Relaxed crystal structures

Sr2PdTl (Fm-3m), relaxed in r2SCAN:
{"group": "Fm-3m", "cell": {"a": 7.783}, "sites": [["Pd", "4a", 0, 0, 0], ["Tl", "4b", 0.5, 0.5, 0.5], ["Sr", "8c", 0.25, 0.25, 0.25]]}

Sr2PdTl (Amm2), relaxed in r2SCAN:
{"group": "Amm2", "cell": {"a": 4.716, "b": 4.591, "c": 11.811}, "sites": [["Sr", "2a", 0, 0, 0.138], ["Pd", "2a", 0, 0, 0.429], ["Sr", "2b", 0.5, 0, 0.8533], ["Tl", "2b", 0.5, 0, 0.5586]]}

LiPdTl2 (Fm-3m), relaxed in r2SCAN:
{"group": "Fm-3m", "cell": {"a": 6.776}, "sites": [["Pd", "4a", 0, 0, 0], ["Li", "4b", 0.5, 0.5, 0.5], ["Tl", "8c", 0.25, 0.25, 0.25]]}

NaPdTl2 (Fm-3m), relaxed in r2SCAN:
{"group": "Fm-3m", "cell": {"a": 6.984}, "sites": [["Pd", "4a", 0, 0, 0], ["Na", "4b", 0.5, 0.5, 0.5], ["Tl", "8c", 0.25, 0.25, 0.25]]}

NaPdTl2 (P4/mmm), relaxed in r2SCAN:
{"group": "P4/mmm", "cell": {"a": 3.418, "c": 7.872}, "sites": [["Pd", "1a", 0, 0, 0], ["Na", "1b", 0, 0, 0.5], ["Tl", "2h", 0.5, 0.5, 0.2098]]}

Ba2PdTl (Amm2), relaxed in r2SCAN:
{"group": "Amm2", "cell": {"a": 5.097, "b": 4.687, "c": 12.303}, "sites": [["Ba", "2a", 0, 0, 0.138], ["Pd", "2a", 0, 0, 0.4558], ["Ba", "2b", 0.5, 0, 0.8621], ["Tl", "2b", 0.5, 0, 0.5662]]}

Ba2PdTl (P-3m1), relaxed in r2SCAN:
{"group": "P-3m1", "cell": {"a": 5.617, "c": 5.408}, "sites": [["Pd", "1a", 0, 0, 0], ["Tl", "1b", 0, 0, 0.5], ["Ba", "2d", "1/3", "2/3", 0.2069]]}

NaPdIn2 (P4/mmm), relaxed in r2SCAN:
{"group": "P4/mmm", "cell": {"a": 3.276, "c": 8.185}, "sites": [["Pd", "1a", 0, 0, 0], ["Na", "1b", 0, 0, 0.5], ["In", "2h", 0.5, 0.5, 0.2008]]}

LiPdTl2 (P4/mmm), relaxed in r2SCAN:
{"group": "P4/mmm", "cell": {"a": 3.477, "c": 6.544}, "sites": [["Pd", "1a", 0, 0, 0], ["Li", "1b", 0, 0, 0.5], ["Tl", "2h", 0.5, 0.5, 0.242]]}
